Relaxed crystal structures

ScAg4 (I4/m), relaxed in PBE:
{"group": "I4/m", "cell": {"a": 6.662, "c": 4.113}, "sites": [["Sc", "2a", 0, 0, 0], ["Ag", "8h", 0.2002, 0.4002, 0]]}

ScAu4 (I4/m), relaxed in PBE:
{"group": "I4/m", "cell": {"a": 6.656, "c": 4.091}, "sites": [["Sc", "2a", 0, 0, 0], ["Au", "8h", 0.2031, 0.3978, 0]]}

YbAu4 (I4/m), relaxed in PBE:
{"group": "I4/m", "cell": {"a": 6.73, "c": 4.331}, "sites": [["Yb", "2a", 0, 0, 0], ["Au", "8h", 0.1981, 0.4076, 0]]}

TiAu4 (I4/m), relaxed in PBE:
{"group": "I4/m", "cell": {"a": 6.579, "c": 4.009}, "sites": [["Ti", "2a", 0, 0, 0], ["Au", "8h", 0.2068, 0.3947, 0]]}

MgAu4 (I4/m), relaxed in PBE:
{"group": "I4/m", "cell": {"a": 6.564, "c": 4.142}, "sites": [["Mg", "2a", 0, 0, 0], ["Au", "8h", 0.2022, 0.3982, 0]]}

Au4Al (I4/m), relaxed in PBE:
{"group": "I4/m", "cell": {"a": 6.489, "c": 4.116}, "sites": [["Al", "2a", 0, 0, 0], ["Au", "8h", 0.2032, 0.3931, 0]]}

Au4Zn (I4/m), relaxed in PBE:
{"group": "I4/m", "cell": {"a": 6.543, "c": 4.053}, "sites": [["Zn", "2a", 0, 0, 0], ["Au", "8h", 0.2048, 0.3996, 0]]}

LiAu4 (I4/m), relaxed in PBE:
{"group": "I4/m", "cell": {"a": 6.471, "c": 4.106}, "sites": [["Li", "2a", 0, 0, 0], ["Au", "8h", 0.2028, 0.3981, 0]]}

ZrAu4 (I4/m), relaxed in PBE:
{"group": "I4/m", "cell": {"a": 6.663, "c": 4.146}, "sites": [["Zr", "2a", 0, 0, 0], ["Au", "8h", 0.2039, 0.3953, 0]]}

Pd4Sn (I4/m), relaxed in PBE:
{"group": "I4/m", "cell": {"a": 6.29, "c": 4.093}, "sites": [["Sn", "2a", 0, 0, 0], ["Pd", "8h", 0.1987, 0.4004, 0]]}

Ti4Re (I4/m), relaxed in PBE:
{"group": "I4/m", "cell": {"a": 7.262, "c": 3.144}, "sites": [["Re", "2a", 0, 0, 0], ["Ti", "8h", 0.2198, 0.4098, 0]]}

Nb4Ru (I4/m), relaxed in PBE:
{"group": "I4/m", "cell": {"a": 7.269, "c": 3.25}, "sites": [["Ru", "2a", 0, 0, 0], ["Nb", "8h", 0.2037, 0.4003, 0]]}

Pd4Al (I4/m), relaxed in PBE:
{"group": "I4/m", "cell": {"a": 6.148, "c": 3.966}, "sites": [["Al", "2a", 0, 0, 0], ["Pd", "8h", 0.2022, 0.3979, 0]]}
